Relaxed structures from a DFT study of Y on Ga's site at the intrinsic stacking fault on (111) in GaP (F-43m)

They can include metastable forms, forms that only their symmetry keeps from distorting, and reference structures, such as a clean host or a free molecule. Many lattices were held, and may come from another functional. Learned potentials proposed many of the starting structures, and made any amorphous part.

A periodic cell with the fault and a point defect at one site (95 Ga, 96 P and 1 Y atoms), relaxed in r2SCAN:
192
Lattice="11.5961 -6.695 0 0 13.3901 0 0 0 25.2799" pbc="T T T"
Ga 3.901 -0.02 0.057
Ga 1.934 3.388 0.057
Ga 11.563 6.675 0.056
P 5.802 -3.349 2.359
P 9.664 -3.348 2.353
P 3.892 -0.016 2.408
P 7.733 -0.004 2.359
P 5.797 3.347 2.353
P 9.659 3.346 2.358
P 1.932 3.379 2.408
P 0.001 6.699 2.359
P 3.864 6.698 2.359
P 7.728 6.691 2.358
P 11.569 6.679 2.407
P 1.933 10.043 2.353
Ga 9.667 -1.117 3.143
Ga 7.729 2.228 3.143
Ga 11.595 2.235 3.143
Ga 5.794 5.579 3.143
Ga 3.867 8.93 3.143
Ga 7.733 8.923 3.144
Ga 11.593 -4.462 3.152
Ga 5.819 -1.128 3.177
Ga 3.868 2.233 3.151
Ga 1.933 5.603 3.176
Ga 9.643 5.567 3.176
Ga 1.933 12.27 3.152
P 7.731 -4.465 5.51
P 11.593 -4.463 5.516
P 5.807 -1.123 5.534
P 9.664 -1.117 5.51
P 3.866 2.232 5.516
P 7.728 2.23 5.509
P 1.932 5.591 5.534
P 5.795 5.578 5.509
P 9.652 5.573 5.533
P -0.001 8.928 5.51
P 3.865 8.928 5.51
P 1.932 12.272 5.516
Ga 7.739 -2.237 6.308
Ga 11.595 -2.231 6.302
Ga 1.932 1.115 6.298
Ga 5.799 1.115 6.302
Ga 9.663 1.116 6.294
Ga 3.865 4.464 6.301
Ga 7.721 4.458 6.307
Ga 11.594 4.461 6.302
Ga 1.932 7.821 6.308
Ga 5.797 7.81 6.294
Ga 9.661 7.81 6.302
Ga 3.865 11.157 6.302
P 9.663 -5.579 8.665
P 7.734 -2.234 8.669
P 11.595 -2.233 8.664
P 1.932 1.116 8.662
P 5.797 1.116 8.664
P 9.663 1.116 8.657
P 3.865 4.463 8.664
P 7.726 4.461 8.668
P 1.932 7.815 8.668
P 5.797 7.81 8.657
P 0 11.157 8.664
P 3.864 11.158 8.664
Ga 9.664 -3.349 9.46
Ga 0 0 9.453
Ga 3.865 0 9.454
Ga 7.731 0.001 9.452
Ga 11.594 0 9.451
Ga 1.932 3.347 9.454
Ga 5.796 3.346 9.46
Ga 9.663 3.346 9.452
Ga 3.866 6.695 9.452
Ga 7.729 6.696 9.452
Ga 1.932 10.044 9.46
Ga 5.797 10.041 9.451
P 9.662 -3.347 11.833
P 0 0 11.829
P 3.864 0 11.829
P 7.731 0.003 11.825
P 11.593 -0.001 11.825
P 1.932 3.346 11.829
P 5.799 3.348 11.833
P 9.666 3.345 11.825
P 3.869 6.694 11.825
P 7.73 6.698 11.825
P 1.933 10.041 11.833
P 5.795 10.04 11.825
Ga 3.866 -2.232 12.621
Ga 7.724 -2.228 12.614
Ga 1.932 1.116 12.625
Ga 5.798 1.115 12.621
Ga 9.663 1.116 12.625
Ga 0 4.464 12.621
Ga 3.864 4.464 12.621
Ga 7.737 4.467 12.614
Ga 1.933 7.804 12.614
Ga 5.798 7.811 12.625
Ga 9.663 7.81 12.621
Ga -0.001 11.158 12.621
P 9.664 -5.576 14.995
P 7.716 -2.222 14.984
P 1.934 1.116 15.001
P 5.799 1.118 14.995
P 9.664 1.116 15.001
P -0.001 4.463 14.995
P 3.868 4.463 14.994
P 7.747 4.473 14.985
P 1.934 7.794 14.984
P 5.799 7.811 15.001
P 0.003 11.158 14.995
P 3.864 11.157 14.995
Ga 5.795 -3.346 15.788
Ga 9.646 -3.336 15.759
Ga -0.001 0 15.787
Ga 3.868 -0.001 15.787
Ga 7.729 0.005 15.788
Ga 1.934 3.35 15.786
Ga 9.669 3.349 15.788
Ga 5.817 3.358 15.759
Ga 0 6.691 15.788
Ga 3.868 6.691 15.788
Ga 7.735 6.699 15.788
Ga 1.934 10.022 15.759
P 9.634 -3.328 18.111
P 5.83 3.366 18.111
P 1.934 10.007 18.111
P 5.794 -3.345 18.155
P 0 0 18.152
P 3.867 0 18.152
P 7.728 0.005 18.154
P 1.934 3.348 18.151
P 9.67 3.35 18.154
P 0.001 6.69 18.154
P 3.868 6.69 18.154
P 7.736 6.7 18.154
Ga 7.727 -4.46 18.942
Ga 11.557 -4.439 18.886
Ga 5.799 -1.114 18.946
Ga 9.66 -1.112 18.941
Ga 7.738 2.236 18.941
Ga 3.907 2.256 18.886
Ga 1.935 5.578 18.946
Ga 5.805 5.583 18.941
Ga 9.665 5.58 18.946
Ga 0.001 8.921 18.941
Ga 3.867 8.921 18.941
Ga 1.934 12.228 18.886
P 11.388 -4.341 21.222
P 4.077 2.353 21.222
P 1.935 12.032 21.222
P 5.797 -1.113 21.315
P 9.634 -1.086 21.311
P 7.773 2.245 21.311
P 11.589 2.191 21.311
P 1.935 5.576 21.315
P 5.831 5.608 21.311
P 9.669 5.582 21.315
P 3.877 8.886 21.311
P 7.692 8.94 21.312
Ga 7.727 -2.227 22.109
Ga 11.56 -2.177 22.103
Y 1.935 1.116 22.127
Ga 5.866 1.123 22.104
Ga 9.665 1.117 22.112
Ga 11.571 4.404 22.103
Ga 3.906 4.518 22.104
Ga 7.739 4.468 22.109
Ga 1.935 7.805 22.109
Ga 5.8 7.811 22.113
Ga 9.599 7.818 22.103
Ga 3.895 11.099 22.103
P 9.663 -5.58 24.477
P 3.868 -2.233 24.477
P 7.731 -2.231 24.477
P 5.801 1.114 24.478
P 9.665 1.116 24.481
P 0.001 4.465 24.477
P 3.866 4.465 24.478
P 7.732 4.464 24.477
P 1.934 7.81 24.477
P 5.799 7.811 24.481
P 0 11.157 24.477
P 1.934 1.116 24.762
Ga 5.8 -3.348 25.271
Ga 9.664 -3.347 25.266
Ga 7.734 0 25.271
Ga 5.8 3.348 25.266
Ga 9.664 3.347 25.27
Ga 0.002 6.696 25.271
Ga 3.867 6.696 25.271
Ga 7.731 6.695 25.27
Ga 1.934 10.041 25.266

A periodic cell with the fault and a point defect at one site (95 Ga, 96 P and 1 Y atoms), relaxed in r2SCAN:
192
Lattice="11.5961 -6.695 0 0 13.3901 0 0 0 25.2799" pbc="T T T"
Y 0.001 0 0.004
P 5.797 -3.346 2.353
P 9.663 -3.345 2.353
P 3.866 0 2.354
P 7.731 0 2.356
P 5.799 3.349 2.353
P 9.662 3.347 2.354
P 1.932 3.35 2.354
P 0 6.695 2.353
P 3.865 6.696 2.356
P 7.729 6.695 2.353
P 1.934 10.043 2.353
P -0.001 0.001 2.639
Ga 7.73 -4.462 3.143
Ga 5.799 -1.115 3.146
Ga 9.663 -1.114 3.146
Ga 3.866 2.233 3.143
Ga 7.73 2.232 3.146
Ga 1.933 5.581 3.146
Ga 5.797 5.58 3.146
Ga 0 8.927 3.142
Ga 3.866 8.927 3.146
Ga 1.967 -1.135 3.213
Ga 0 2.273 3.213
Ga 9.628 5.56 3.213
P 7.729 -4.462 5.51
P 5.8 -1.118 5.514
P 9.663 -1.11 5.514
P 3.863 2.233 5.51
P 7.725 2.232 5.514
P 11.595 2.234 5.51
P 1.93 5.585 5.514
P 5.794 5.578 5.514
P 3.868 8.927 5.514
P 11.595 -4.43 5.564
P 1.958 -1.13 5.564
P 9.635 5.565 5.564
Ga 9.659 -5.575 6.308
Ga 3.885 -2.242 6.331
Ga 7.733 -2.23 6.3
Ga 11.595 -2.205 6.331
Ga 1.935 1.12 6.308
Ga 5.795 1.114 6.299
Ga 9.66 1.121 6.299
Ga 3.86 4.465 6.299
Ga 7.708 4.453 6.331
Ga 11.595 4.461 6.308
Ga 1.933 7.816 6.299
Ga 5.798 7.809 6.3
P 9.66 -5.576 8.671
P 3.875 -2.236 8.687
P 7.73 -2.23 8.665
P 11.594 -2.217 8.687
P 1.933 1.119 8.671
P 5.795 1.116 8.665
P 9.661 1.119 8.665
P 3.862 4.465 8.665
P 7.718 4.459 8.687
P 11.594 4.463 8.671
P 1.932 7.814 8.665
P 5.797 7.811 8.665
Ga 11.595 -6.693 9.459
Ga 5.806 -3.351 9.469
Ga 9.661 -3.344 9.461
Ga 3.866 0.002 9.461
Ga 7.729 0.002 9.457
Ga 11.594 0.013 9.468
Ga 5.787 3.344 9.468
Ga 9.66 3.348 9.461
Ga 1.932 3.351 9.461
Ga 3.864 6.697 9.457
Ga 7.727 6.696 9.461
Ga 1.932 10.043 9.461
P 5.801 -3.348 11.841
P 9.661 -3.346 11.835
P -0.001 0.001 11.834
P 3.865 0.002 11.835
P 7.729 0.001 11.833
P 11.595 0.006 11.84
P 1.933 3.349 11.835
P 5.793 3.347 11.84
P 9.663 3.348 11.835
P 3.864 6.696 11.833
P 7.729 6.698 11.835
P 1.931 10.043 11.835
Ga 9.662 -5.578 12.629
Ga 3.864 -2.23 12.623
Ga 7.731 -2.229 12.631
Ga 11.595 -2.231 12.622
Ga 1.931 1.117 12.629
Ga 5.797 1.115 12.631
Ga 9.66 1.118 12.631
Ga 3.862 4.466 12.631
Ga 7.73 4.465 12.622
Ga 11.595 4.465 12.629
Ga 1.934 7.813 12.631
Ga 5.796 7.81 12.631
P 9.664 -5.578 15.003
P 3.862 -2.228 14.995
P 7.731 -2.229 15.005
P 1.933 1.117 15.003
P 5.8 1.117 15.005
P 9.663 1.116 15.005
P 0 4.46 14.995
P 3.866 4.466 15.005
P 7.735 4.467 14.995
P 1.934 7.811 15.005
P 5.797 7.812 15.005
P 0 11.16 15.003
Ga 5.792 -3.343 15.782
Ga 9.665 -3.346 15.789
Ga 0.001 0.001 15.794
Ga 3.866 0.001 15.788
Ga 7.731 0.001 15.796
Ga 1.932 3.349 15.789
Ga 9.663 3.349 15.789
Ga 5.805 3.352 15.782
Ga 0 6.689 15.782
Ga 3.866 6.696 15.796
Ga 7.731 6.696 15.788
Ga 1.934 10.044 15.789
P 5.784 -3.339 18.142
P 5.814 3.356 18.142
P 0.002 6.677 18.142
P 9.663 -3.349 18.151
P 0.001 0 18.158
P 3.867 0.001 18.151
P 7.732 -0.001 18.16
P 1.935 3.346 18.151
P 9.666 3.347 18.151
P 3.867 6.695 18.16
P 7.732 6.697 18.151
P 1.933 10.041 18.151
Ga 7.715 -4.453 18.913
Ga 1.935 -1.117 18.941
Ga 5.796 -1.113 18.943
Ga 9.664 -1.121 18.944
Ga 0.001 2.233 18.942
Ga 3.884 2.241 18.912
Ga 7.737 2.232 18.943
Ga 1.936 5.574 18.943
Ga 5.803 5.582 18.943
Ga 9.663 5.578 18.942
Ga 0.001 8.906 18.913
Ga 3.862 8.927 18.943
P 7.701 -4.446 21.267
P 1.934 -1.117 21.307
P 5.795 -1.113 21.311
P 9.664 -1.122 21.311
P 0.001 2.232 21.308
P 3.898 2.249 21.266
P 7.738 2.233 21.311
P 1.936 5.573 21.311
P 5.804 5.582 21.311
P 9.664 5.579 21.308
P 0.002 8.89 21.266
P 3.862 8.928 21.311
Ga 9.624 -5.556 22.042
Ga 1.975 1.139 22.042
Ga 0.001 11.111 22.042
Ga 3.865 -2.231 22.103
Ga 7.727 -2.229 22.098
Ga 5.805 1.118 22.098
Ga 9.665 1.109 22.097
Ga 0.002 4.461 22.103
Ga 3.873 4.466 22.098
Ga 7.734 4.463 22.103
Ga 1.935 7.804 22.097
Ga 5.794 7.813 22.098
P 9.454 -5.458 24.378
P 2.143 1.237 24.378
P 0 10.916 24.378
P 3.862 -2.23 24.472
P 7.7 -2.203 24.467
P 5.839 1.129 24.467
P 9.656 1.074 24.467
P 0.001 4.459 24.472
P 3.898 4.492 24.467
P 7.735 4.465 24.472
P 1.943 7.769 24.467
P 5.759 7.824 24.467
Ga 5.792 -3.343 25.265
Ga 9.625 -3.294 25.259
Ga 3.932 0.007 25.26
Ga 7.732 0 25.267
Ga 9.637 3.286 25.26
Ga 1.973 3.401 25.26
Ga 5.806 3.351 25.265
Ga 0.001 6.687 25.265
Ga 3.866 6.695 25.267
Ga 7.666 6.702 25.259
Ga 1.96 9.982 25.259
